Relaxed structures from a DFT study of SiClF adsorbed on Ni/Si-terminated NiSi(010) (axes b < a < c)

They can include metastable forms and reference structures, such as a clean host or a free molecule. Learned potentials proposed many of the starting structures, and made any amorphous part.

A slab (ClFNi40Si41), relaxed in rev-vdW-DF2 with the first 32 atoms held:
83
Lattice="11.2008 0 0 -5.6004 10.3126 0 0 0 22.5" pbc="T T F"
Ni 1.742 0.04 6
Ni 7.342 0.04 6
Si -0.473 0.931 6
Si 5.128 0.931 6
Ni 1.058 2.618 6
Ni 6.659 2.618 6
Si 3.273 3.509 6
Si 8.873 3.509 6
Ni 1.742 5.196 6
Ni 7.343 5.196 6
Si -0.473 6.087 6
Si 5.128 6.087 6
Ni 1.058 7.774 6
Ni 6.659 7.774 6
Si -2.328 8.666 6
Si 3.273 8.666 6
Si 2.328 1.647 7.682
Si 7.928 1.647 7.682
Ni -1.058 2.538 7.682
Ni 4.542 2.538 7.682
Si 0.473 4.225 7.682
Si 6.073 4.225 7.682
Ni -1.742 5.117 7.682
Ni 3.858 5.117 7.682
Si -3.273 6.803 7.682
Si 2.328 6.803 7.682
Ni -1.058 7.695 7.682
Ni 4.542 7.695 7.682
Si 0.473 9.382 7.682
Si 6.073 9.382 7.682
Ni -1.742 10.273 7.682
Ni 3.858 10.273 7.682
Ni 1.768 0.041 9.337
Ni 7.336 0.052 9.349
Si 5.143 0.937 9.347
Si -0.453 0.952 9.34
Si 3.247 3.505 9.338
Ni 7.362 5.205 9.344
Si 5.181 6.088 9.313
Si 3.24 8.685 9.307
Ni 1.052 2.641 9.376
Ni 6.671 2.641 9.394
Si 8.874 3.517 9.354
Ni 1.721 5.207 9.378
Si -0.493 6.096 9.367
Ni 1.032 7.782 9.354
Ni 6.684 7.787 9.361
Si -2.311 8.639 9.38
Ni 3.881 5.131 10.928
Ni 4.539 7.722 10.912
Si 2.362 1.63 11.023
Si 7.955 1.622 11.037
Ni 4.542 2.543 11.004
Ni -1.085 2.551 11.042
Ni -1.749 5.11 11.047
Si 2.374 6.84 10.988
Si 0.457 9.34 11.04
Si 6.066 9.405 10.995
Ni -1.722 10.258 11.022
Ni 3.887 10.273 10.985
Si 0.429 4.254 11.079
Si 6.067 4.276 11.061
Si -3.315 6.738 11.097
Ni -1.102 7.661 11.135
Ni 7.372 0.029 12.546
Ni 1.079 2.647 12.534
Ni 6.636 2.639 12.512
Ni 1.841 5.261 12.501
Ni 6.567 7.841 12.545
Ni 1.72 0.085 12.568
Si -0.401 0.918 12.641
Si 5.234 0.885 12.636
Si 3.209 3.485 12.618
Si 5.037 6.137 12.64
Ni 1.15 7.812 12.576
Si 8.741 3.472 12.693
Ni 7.187 5.263 12.74
Si -0.307 6.078 12.743
Si 3.299 8.621 12.679
Si -2.478 8.662 12.656
Si -1.431 4.761 14.332
Cl 8.001 5.785 15.003
F -0.685 4.328 15.691

A slab (ClFNi40Si41), relaxed in rev-vdW-DF2 with the first 32 atoms held:
83
Lattice="11.2008 0 0 -5.6004 10.3126 0 0 0 22.5" pbc="T T F"
Ni 1.742 0.04 6
Ni 7.342 0.04 6
Si -0.473 0.931 6
Si 5.128 0.931 6
Ni 1.058 2.618 6
Ni 6.659 2.618 6
Si 3.273 3.509 6
Si 8.873 3.509 6
Ni 1.742 5.196 6
Ni 7.343 5.196 6
Si -0.473 6.087 6
Si 5.128 6.087 6
Ni 1.058 7.774 6
Ni 6.659 7.774 6
Si -2.328 8.666 6
Si 3.273 8.666 6
Si 2.328 1.647 7.682
Si 7.928 1.647 7.682
Ni -1.058 2.538 7.682
Ni 4.542 2.538 7.682
Si 0.473 4.225 7.682
Si 6.073 4.225 7.682
Ni -1.742 5.117 7.682
Ni 3.858 5.117 7.682
Si -3.273 6.803 7.682
Si 2.328 6.803 7.682
Ni -1.058 7.695 7.682
Ni 4.542 7.695 7.682
Si 0.473 9.382 7.682
Si 6.073 9.382 7.682
Ni -1.742 10.273 7.682
Ni 3.858 10.273 7.682
Si 8.827 3.494 9.33
Ni 1.767 5.2 9.347
Si -0.417 6.106 9.298
Ni 1.081 7.799 9.348
Si -2.348 8.688 9.32
Ni 1.736 0.052 9.353
Ni 7.358 0.054 9.362
Si -0.465 0.918 9.351
Si 5.141 0.958 9.351
Ni 1.07 2.621 9.377
Ni 6.645 2.637 9.368
Si 3.285 3.505 9.365
Ni 7.32 5.203 9.38
Si 5.119 6.09 9.364
Ni 6.634 7.787 9.353
Si 3.293 8.66 9.378
Ni -1.723 5.136 10.884
Ni -1.063 7.716 10.948
Ni -1.081 2.52 10.972
Si 0.419 4.235 10.984
Ni 3.872 5.106 11.038
Si -3.227 6.852 10.976
Si 0.48 9.376 11.016
Si 6.052 9.354 11.041
Ni -1.714 10.279 10.995
Ni 3.865 10.264 11.048
Si 2.347 1.634 11.055
Si 7.917 1.662 11.088
Ni 4.52 2.548 11.09
Si 6.065 4.208 11.103
Si 2.332 6.778 11.051
Ni 4.516 7.666 11.121
Ni 0.998 2.662 12.512
Ni 1.618 5.239 12.547
Ni 7.477 5.275 12.476
Ni 1.755 0.042 12.557
Ni 7.341 0.052 12.584
Si 5.245 0.901 12.61
Si 8.899 3.529 12.632
Si -0.529 6.071 12.639
Ni 0.998 7.785 12.554
Ni 6.736 7.81 12.572
Si -0.384 0.891 12.656
Ni 6.723 2.682 12.723
Si 3.109 3.511 12.71
Si 5.303 6.055 12.734
Si -2.33 8.633 12.677
Si 3.141 8.612 12.702
Si 4.446 4.526 14.34
Cl 6.011 3.303 15.129
F 3.713 5.11 15.651

A slab (ClFNi40Si41), relaxed in rev-vdW-DF2 with the first 32 atoms held:
83
Lattice="11.2008 0 0 -5.6004 10.3126 0 0 0 22.5" pbc="T T F"
Ni 1.742 0.04 6
Ni 7.342 0.04 6
Si -0.473 0.931 6
Si 5.128 0.931 6
Ni 1.058 2.618 6
Ni 6.659 2.618 6
Si 3.273 3.509 6
Si 8.873 3.509 6
Ni 1.742 5.196 6
Ni 7.343 5.196 6
Si -0.473 6.087 6
Si 5.128 6.087 6
Ni 1.058 7.774 6
Ni 6.659 7.774 6
Si -2.328 8.666 6
Si 3.273 8.666 6
Si 2.328 1.647 7.682
Si 7.928 1.647 7.682
Ni -1.058 2.538 7.682
Ni 4.542 2.538 7.682
Si 0.473 4.225 7.682
Si 6.073 4.225 7.682
Ni -1.742 5.117 7.682
Ni 3.858 5.117 7.682
Si -3.273 6.803 7.682
Si 2.328 6.803 7.682
Ni -1.058 7.695 7.682
Ni 4.542 7.695 7.682
Si 0.473 9.382 7.682
Si 6.073 9.382 7.682
Ni -1.742 10.273 7.682
Ni 3.858 10.273 7.682
Si -0.424 0.919 9.328
Ni 6.636 2.627 9.345
Si 8.822 3.527 9.302
Si -0.451 6.11 9.321
Ni 7.333 0.038 9.376
Ni 1.759 0.057 9.368
Si 5.118 0.929 9.364
Ni 1.084 2.63 9.38
Si 3.285 3.511 9.365
Ni 1.768 5.204 9.355
Ni 7.323 5.217 9.351
Si 5.111 6.084 9.377
Ni 1.064 7.789 9.352
Ni 6.647 7.793 9.363
Si -2.338 8.691 9.35
Si 3.266 8.652 9.351
Ni -1.078 2.553 10.892
Si 7.977 1.656 10.985
Ni 4.53 2.526 11.039
Si 0.421 4.273 10.976
Ni -1.74 5.141 10.953
Si -3.28 6.8 11.019
Si 2.346 6.782 11.043
Ni -1.087 7.7 10.996
Ni 4.535 7.685 11.049
Ni 3.881 10.259 10.967
Si 2.336 1.632 11.106
Si 6.065 4.2 11.05
Ni 3.882 5.094 11.118
Si 0.451 9.369 11.052
Si 6.083 9.396 11.083
Ni -1.72 10.285 11.088
Ni 7.399 0.08 12.511
Ni 0.925 2.701 12.479
Ni 6.777 2.661 12.548
Si -0.494 0.948 12.623
Si 8.922 3.494 12.641
Ni 1.662 5.233 12.568
Ni 7.397 5.206 12.556
Ni 1.047 7.785 12.559
Ni 6.659 7.791 12.585
Si -2.443 8.635 12.617
Ni 1.676 0.099 12.719
Si 5.286 0.931 12.71
Si 3.099 3.483 12.735
Si 5.256 6.04 12.695
Si -0.467 6.064 12.672
Si 3.187 8.628 12.666
Si 3.955 1.956 14.342
Cl 2.389 0.749 15.143
F 4.696 2.538 15.649

A slab (ClFNi40Si41), relaxed in rev-vdW-DF2 with the first 32 atoms held:
83
Lattice="11.2008 0 0 -5.6004 10.3126 0 0 0 22.5" pbc="T T F"
Ni 1.742 0.04 6
Ni 7.342 0.04 6
Si -0.473 0.931 6
Si 5.128 0.931 6
Ni 1.058 2.618 6
Ni 6.659 2.618 6
Si 3.273 3.509 6
Si 8.873 3.509 6
Ni 1.742 5.196 6
Ni 7.343 5.196 6
Si -0.473 6.087 6
Si 5.128 6.087 6
Ni 1.058 7.774 6
Ni 6.659 7.774 6
Si -2.328 8.666 6
Si 3.273 8.666 6
Si 2.328 1.647 7.682
Si 7.928 1.647 7.682
Ni -1.058 2.538 7.682
Ni 4.542 2.538 7.682
Si 0.473 4.225 7.682
Si 6.073 4.225 7.682
Ni -1.742 5.117 7.682
Ni 3.858 5.117 7.682
Si -3.273 6.803 7.682
Si 2.328 6.803 7.682
Ni -1.058 7.695 7.682
Ni 4.542 7.695 7.682
Si 0.473 9.382 7.682
Si 6.073 9.382 7.682
Ni -1.742 10.273 7.682
Ni 3.858 10.273 7.682
Ni 1.767 0.044 9.348
Si -0.418 0.95 9.299
Ni 1.081 2.643 9.347
Si 8.853 3.532 9.32
Si 3.227 8.65 9.33
Ni 7.319 0.046 9.38
Si 5.119 0.933 9.364
Ni 6.634 2.63 9.353
Si 3.293 3.504 9.377
Ni 1.757 5.211 9.362
Ni 7.337 5.208 9.353
Si -0.46 6.114 9.351
Si 5.136 6.074 9.351
Ni 1.044 7.793 9.368
Ni 6.671 7.777 9.377
Si -2.315 8.662 9.365
Ni -1.063 2.56 10.948
Ni 3.877 10.292 10.884
Si 7.974 1.696 10.976
Si 0.48 4.22 11.016
Si 6.053 4.198 11.041
Ni -1.714 5.122 10.995
Ni 3.865 5.108 11.048
Ni 4.519 7.676 10.972
Si 6.019 9.392 10.984
Ni -1.728 10.262 11.038
Si 2.332 1.622 11.051
Ni 4.516 2.51 11.121
Si -3.253 6.79 11.055
Si 2.317 6.819 11.088
Ni -1.08 7.705 11.09
Si 0.464 9.364 11.104
Ni 1.618 0.083 12.546
Ni 7.477 0.119 12.476
Ni 6.599 7.818 12.512
Si 10.672 0.916 12.639
Ni 0.998 2.629 12.554
Ni 6.735 2.654 12.571
Ni 1.74 5.208 12.584
Ni 7.355 5.199 12.557
Si -0.356 6.057 12.611
Si 3.297 8.685 12.632
Si 5.302 0.899 12.734
Si 3.142 3.456 12.701
Si 8.871 3.477 12.676
Si 5.216 6.048 12.655
Ni 1.123 7.837 12.723
Si -2.491 8.668 12.711
Si -1.154 9.684 14.341
Cl 0.409 8.465 15.136
F -1.889 10.27 15.65

A slab (ClFNi40Si41), relaxed in rev-vdW-DF2 with the first 32 atoms held:
83
Lattice="11.2008 0 0 -5.6004 10.3126 0 0 0 22.5" pbc="T T F"
Ni 1.742 0.04 6
Ni 7.342 0.04 6
Si -0.473 0.931 6
Si 5.128 0.931 6
Ni 1.058 2.618 6
Ni 6.659 2.618 6
Si 3.273 3.509 6
Si 8.873 3.509 6
Ni 1.742 5.196 6
Ni 7.343 5.196 6
Si -0.473 6.087 6
Si 5.128 6.087 6
Ni 1.058 7.774 6
Ni 6.659 7.774 6
Si -2.328 8.666 6
Si 3.273 8.666 6
Si 2.328 1.647 7.682
Si 7.928 1.647 7.682
Ni -1.058 2.538 7.682
Ni 4.542 2.538 7.682
Si 0.473 4.225 7.682
Si 6.073 4.225 7.682
Ni -1.742 5.117 7.682
Ni 3.858 5.117 7.682
Si -3.273 6.803 7.682
Si 2.328 6.803 7.682
Ni -1.058 7.695 7.682
Ni 4.542 7.695 7.682
Si 0.473 9.382 7.682
Si 6.073 9.382 7.682
Ni -1.742 10.273 7.682
Ni 3.858 10.273 7.682
Ni 1.737 0.044 9.346
Si 5.15 0.913 9.335
Ni 1.033 2.627 9.336
Si 3.231 3.523 9.309
Ni 1.759 5.228 9.332
Si -0.457 6.112 9.346
Si 5.136 6.104 9.348
Ni 7.351 0.06 9.366
Si -0.477 0.937 9.357
Ni 6.661 2.609 9.374
Si 8.867 3.484 9.368
Ni 7.358 5.193 9.354
Ni 1.069 7.807 9.405
Ni 6.669 7.778 9.372
Si -2.339 8.65 9.353
Si 3.281 8.701 9.37
Ni 4.459 2.521 10.917
Si 2.276 1.665 11.04
Si 0.494 4.231 10.974
Si 6.022 4.201 10.959
Ni -1.702 5.078 10.983
Ni 3.89 5.114 11.018
Si 2.363 6.787 11.047
Ni 4.542 7.715 11.043
Si 6.106 9.369 11.045
Ni -1.76 10.275 10.969
Ni 9.481 0.002 11.079
Si 7.925 1.681 11.121
Ni -1.084 2.529 11.056
Si -3.239 6.752 11.06
Ni -1.07 7.694 11.056
Si 0.455 9.444 11.086
Ni 6.418 2.629 12.523
Ni 7.351 5.047 12.524
Ni 1.806 0.078 12.597
Ni 0.948 2.719 12.644
Si 3.2 3.429 12.649
Ni 1.778 5.211 12.551
Si 5.28 6.035 12.626
Ni 1.046 7.802 12.55
Ni 6.693 7.791 12.574
Si 3.116 8.698 12.593
Ni 7.223 0.153 12.724
Si -0.314 0.854 12.668
Si 4.971 0.914 12.726
Si -0.375 6.056 12.719
Si -2.377 8.634 12.689
Si -1.239 3.858 13.044
Si 7.918 3.15 14.068
Cl 8.387 1.127 14.81
F 7.62 3.866 15.487
